Relaxed point defects in CuAl5O9 (P-3)

Each is one defect in a periodic cell, named by the atoms that it adds and removes. Nearby atoms may have rearranged, and its site needn't be the most stable one. Unless it was free, the lattice is the bulk crystal's, which may come from another functional.

One O vacancy (Al40Cu8O71, net moment 14 μB), relaxed in HSE06:
119
Lattice="-9.5601 0 0 4.78 -8.2793 0 0 0 13.0611" pbc="T T T"
Cu -4.744 -5.546 0.237
Cu -0.012 -5.532 0.205
Cu -7.147 -1.366 0.223
Cu -2.381 -1.374 0.198
O 3.145 -8.143 1.136
O -3.823 -6.959 1.147
O 0.907 -6.952 1.132
O -1.703 -5.617 1.107
O -3.992 -4.012 1.131
O 0.735 -4.004 1.15
O -6.221 -2.811 1.14
O -1.451 -2.777 1.148
O -4.057 -1.505 1.148
O 3.001 -5.641 1.19
O 0.709 -1.487 1.152
O -1.602 -8.235 1.25
Al -4.773 -8.264 1.971
Al -2.376 -4.153 1.971
Al 2.377 -4.149 1.974
Al -4.776 -0.037 1.995
Al -2.379 -6.938 2.401
Al 2.375 -6.883 2.446
Al -4.767 -2.784 2.441
Al 0 -2.754 2.451
O -0.727 -7.017 3.302
O 4.043 -7.017 3.295
O -3.113 -5.416 3.284
O 1.639 -5.404 3.319
O -5.707 -4.154 3.288
O -0.926 -4.14 3.292
O -7.895 -2.874 3.289
O -3.113 -2.88 3.296
O -5.482 -1.303 3.335
O -0.735 -1.268 3.292
O -8.104 -0.01 3.31
O -3.314 -0.004 3.29
Al -4.772 -5.529 4.102
Al -0.012 -5.525 4.119
Al -7.162 -1.383 4.115
Al -2.389 -1.383 4.117
Al -2.394 -4.142 4.601
Al 2.386 -4.145 4.611
Al -9.556 -0.001 4.605
Al -4.781 -0.005 4.616
O -4.05 -6.783 5.45
O -1.658 -0.112 5.448
O 0.725 -6.79 5.456
O -6.242 -5.517 5.451
O -1.466 -5.517 5.452
O -4.05 -4.251 5.451
O 0.726 -4.25 5.453
O -6.444 -2.655 5.461
O -1.663 -2.649 5.452
O -8.63 -1.38 5.451
O -3.846 -1.379 5.462
O -6.437 -0.116 5.46
Al -2.393 -6.899 6.274
Al 2.388 -6.897 6.265
Al -4.786 -2.758 6.281
Al -0.001 -2.754 6.266
Al -4.787 -5.516 6.75
Al 0.001 -5.517 6.756
Al -7.171 -1.373 6.763
Al -2.391 -1.374 6.759
O -3.123 -8.151 7.61
O 1.655 -8.164 7.604
O -0.934 -6.883 7.615
O 3.854 -6.889 7.605
O -3.125 -5.626 7.603
O 1.653 -5.627 7.592
O -5.503 -4.029 7.628
O -0.728 -4.022 7.601
O -3.325 -2.761 7.615
O 1.462 -2.75 7.605
O -5.514 -1.492 7.611
O -0.728 -1.483 7.591
Al -0.009 -8.275 8.442
Al 4.776 -8.272 8.426
Al -2.384 -4.141 8.37
Al 2.374 -4.13 8.432
Al -2.383 -6.887 8.928
Al 2.363 -6.901 8.894
Al -4.783 -2.749 8.939
Al 0.024 -2.731 8.906
O 3.332 -8.238 9.748
O 3.057 -5.397 9.726
O -1.649 -2.794 9.703
O -8.824 -1.238 9.748
O -1.461 -8.267 9.759
O -4.018 -6.951 9.791
O 0.73 -7.007 9.751
O -1.674 -5.371 9.792
O -3.825 -4.166 9.826
O 0.91 -4.115 9.763
O -6.436 -2.87 9.767
O -4.046 -1.261 9.762
Al -4.922 -5.517 10.515
Al 0.021 -5.519 10.625
Al -7.167 -1.366 10.627
Al -2.388 -1.299 10.607
Al -2.261 -3.956 10.929
Al -4.753 -8.266 11.083
Al -0.006 -8.264 11.09
Al -7.164 -4.11 11.1
O -5.395 -6.759 11.873
O -0.713 -6.772 11.877
O 1.467 -5.469 11.904
O -5.465 -4.304 11.863
O -0.786 -4.262 11.901
O -3.071 -2.672 11.892
O -7.863 -2.648 11.914
O -5.698 -1.349 11.909
O -0.929 -1.334 11.892
O -7.911 -0.133 11.887
O -3.136 -0.117 11.895
Cu -2.398 -6.914 12.827
Cu 2.408 -6.872 12.866
Cu -4.762 -2.778 12.851
Cu 0.005 -2.749 12.865
